Relaxed structures from a DFT study of these cases:
- bulk wurtzite AlN; stress-free
- bulk bcc Mo; stress-free
- a shorted capacitor of wurtzite AlN (0001) between Mo(110) electrodes; 8 cation planes thick, bcc Mo strained to fit the film, abrupt single-domain model

They can include metastable forms, forms that only their symmetry keeps from distorting, and reference structures, such as a clean host or a free molecule. Many lattices were held, and may come from another functional. Learned potentials proposed many of the starting structures, and made any amorphous part.

A periodic stack of film and electrode (40 Al, 30 Mo and 40 N atoms), relaxed in r2SCAN+rVV10 with its third lattice vector free:
110
Lattice="0 5.3705 0 -7.7517 2.6853 0 3.5727 -2.197 31.4537" pbc="T T T"
Al -7.653 2.651 0.009
N 0.095 0.009 1.882
N -4.548 2.708 1.851
N -1.465 2.668 1.852
N -6.099 5.363 1.894
N -2.99 5.371 1.86
Al -4.551 6.277 2.445
Al -1.454 0.896 2.478
Al -6.097 3.584 2.475
Al -3.001 3.582 2.46
Al 0.094 3.571 2.452
N 0.095 3.582 4.348
N -4.547 6.273 4.344
N -1.451 0.899 4.361
N -6.1 3.577 4.361
N -2.999 3.585 4.352
Al -6.1 5.375 4.94
Al 0.1 0 4.953
Al -4.548 2.687 4.953
Al -1.45 2.689 4.956
Al -3.003 5.374 4.954
N 0.1 0.002 6.843
N -4.549 2.688 6.843
N -1.45 2.689 6.845
N -6.1 5.375 6.835
N -3.001 5.373 6.843
Al -1.45 0.897 7.44
Al -6.1 3.585 7.436
Al -3 3.583 7.442
Al 0.102 3.583 7.438
Al -4.551 6.269 7.44
N -1.448 0.897 9.331
N -6.099 3.584 9.327
N -2.999 3.583 9.332
N 0.103 3.584 9.329
N -4.55 6.269 9.331
Al 0.104 0.003 9.928
Al -4.55 2.689 9.928
Al -1.447 2.688 9.925
Al -6.1 5.373 9.929
Al -2.999 5.373 9.93
N 0.106 0.001 11.819
N -4.549 2.688 11.818
N -1.445 2.686 11.813
N -6.099 5.372 11.818
N -2.998 5.373 11.822
Al -1.444 0.897 12.413
Al -6.097 3.584 12.42
Al -2.994 3.578 12.412
Al 0.102 3.581 12.417
Al -4.551 6.268 12.416
N -1.442 0.894 14.303
N -6.096 3.587 14.314
N -2.989 3.574 14.3
N 0.099 3.58 14.308
N -4.556 6.27 14.309
Al 0.108 -0.003 14.906
Al -4.541 2.693 14.907
Al -1.444 2.678 14.913
Al 1.644 2.693 14.914
Al -2.999 5.368 14.884
N 0.114 -0.004 16.798
N -4.536 2.702 16.801
N -1.441 2.665 16.819
N 1.632 2.706 16.817
N -3.008 5.364 16.757
Al -1.463 0.85 17.419
Al 1.668 0.92 17.428
Al -2.971 3.59 17.439
Al -4.558 6.271 17.411
Al 0.077 3.597 17.47
Mo 1.163 0.106 20.036
Mo -1.409 1.949 19.985
Mo 1.244 2.781 19.951
Mo -4.018 3.694 20.026
Mo -1.472 4.627 20.013
Mo -3.952 1.012 20.085
Mo 2.462 -0.787 22.186
Mo -0.103 1.021 22.167
Mo 2.467 1.905 22.214
Mo -2.684 2.811 22.209
Mo -0.106 3.694 22.178
Mo -2.674 5.49 22.194
Mo 1.183 0.115 24.423
Mo -3.982 1.014 24.427
Mo -1.397 1.919 24.407
Mo 1.181 2.806 24.408
Mo -3.983 3.702 24.392
Mo -1.398 4.596 24.405
Mo 2.485 -0.751 26.625
Mo -0.113 0.997 26.64
Mo -2.675 2.799 26.629
Mo -2.699 5.493 26.609
Mo 2.471 1.939 26.661
Mo -0.099 3.677 26.653
Mo 1.146 0.173 28.796
Mo -4.018 1.146 28.828
Mo -1.488 1.85 28.806
Mo 1.223 2.767 28.795
Mo -3.979 3.803 28.808
Mo -1.355 4.469 28.801
N 2.117 -1.342 30.699
N -2.557 1.393 30.803
N 0.6 1.407 30.755
N -4.07 4.049 30.949
N -1.004 4.091 30.931
Al -0.985 0.511 31.4
Al 2.136 0.478 31.408
Al -2.535 3.172 31.449
Al 0.553 3.19 31.43

A periodic stack of film and electrode (40 Al, 30 Mo and 40 N atoms), relaxed in r2SCAN+rVV10 with its third lattice vector free:
110
Lattice="0 5.3705 0 -7.7517 2.6853 0 3.553 -2.3405 31.419" pbc="T T T"
Al -1.515 2.725 0.027
Al -7.72 2.759 0.022
N -4.584 2.712 1.828
N -3.059 5.408 1.805
N 0.045 0.083 1.9
N -1.53 2.718 1.895
N -6.091 5.407 1.872
Al 0.066 3.622 2.398
Al -1.518 0.934 2.468
Al -6.131 3.622 2.453
Al -3.061 3.632 2.452
Al -4.577 6.309 2.467
N -6.136 3.619 4.342
N -3.053 3.633 4.341
N 0.06 3.616 4.313
N -4.586 6.315 4.35
N -1.508 0.931 4.351
Al 0.056 0.035 4.92
Al -1.493 2.731 4.923
Al -6.146 5.414 4.928
Al -4.593 2.731 4.952
Al -3.048 5.413 4.959
N 0.054 0.04 6.816
N -4.595 2.727 6.836
N -1.496 2.728 6.819
N -6.148 5.413 6.821
N -3.048 5.411 6.841
Al -1.493 0.938 7.421
Al -6.15 3.622 7.421
Al -3.044 3.62 7.43
Al 0.054 3.622 7.419
Al -4.6 6.307 7.429
N -1.496 0.936 9.314
N -6.15 3.621 9.313
N -3.048 3.62 9.319
N 0.053 3.621 9.311
N -4.6 6.306 9.318
Al 0.053 0.04 9.912
Al -4.6 2.727 9.914
Al -1.496 2.726 9.912
Al -6.15 5.411 9.912
Al -3.048 5.412 9.914
N 0.054 0.039 11.804
N -4.6 2.726 11.805
N -1.497 2.725 11.801
N -6.15 5.409 11.801
N -3.051 5.412 11.806
Al -1.497 0.936 12.399
Al -6.149 3.623 12.404
Al -3.047 3.619 12.4
Al 0.053 3.618 12.399
Al -4.604 6.307 12.403
N -1.497 0.933 14.288
N 1.604 0.94 14.299
N -3.044 3.62 14.29
N 0.054 3.614 14.288
N -4.612 6.311 14.297
Al 0.054 0.031 14.884
Al -4.593 2.734 14.896
Al -1.493 2.721 14.891
Al 1.595 2.726 14.906
Al -3.056 5.416 14.876
N 0.056 0.02 16.769
N -4.585 2.75 16.791
N -1.488 2.711 16.785
N 1.589 2.729 16.82
N -3.07 5.426 16.756
Al -1.512 0.897 17.394
Al 1.601 0.931 17.42
Al -3.012 3.651 17.411
Al -4.62 6.337 17.416
Al 0.038 3.616 17.46
Mo 1.359 2.501 19.906
Mo 1.272 -0.191 20.003
Mo -3.785 0.666 20.024
Mo -1.258 1.636 20.042
Mo -3.87 3.353 20.013
Mo -1.334 4.315 19.991
Mo 0.023 0.718 22.144
Mo -5.163 1.59 22.161
Mo -2.564 2.502 22.187
Mo 0.021 3.397 22.182
Mo -5.163 4.288 22.169
Mo -2.553 5.176 22.205
Mo 1.304 -0.183 24.39
Mo -3.844 0.694 24.396
Mo -1.27 1.615 24.43
Mo 1.293 2.473 24.367
Mo -3.847 3.397 24.394
Mo -1.258 4.293 24.394
Mo 2.531 -1.189 26.448
Mo 0.017 0.734 26.65
Mo 2.601 1.622 26.675
Mo -2.559 2.579 26.661
Mo 0.024 3.387 26.715
Mo -2.488 5.235 26.685
N -4.439 2.669 27.876
Mo -3.516 0.975 28.744
Mo 1.343 -0.083 28.821
Mo 1.415 2.641 28.84
Mo -1.055 1.586 29.028
Mo -1.223 4.175 29.022
Mo -3.783 3.954 29.177
N 0.554 1.312 30.679
N 2.036 -1.384 30.757
N -2.585 1.25 30.84
N -4.132 3.95 31.16
Al -1.03 0.286 31.349
Al 0.427 3.15 31.303
Al -2.509 3.045 31.384
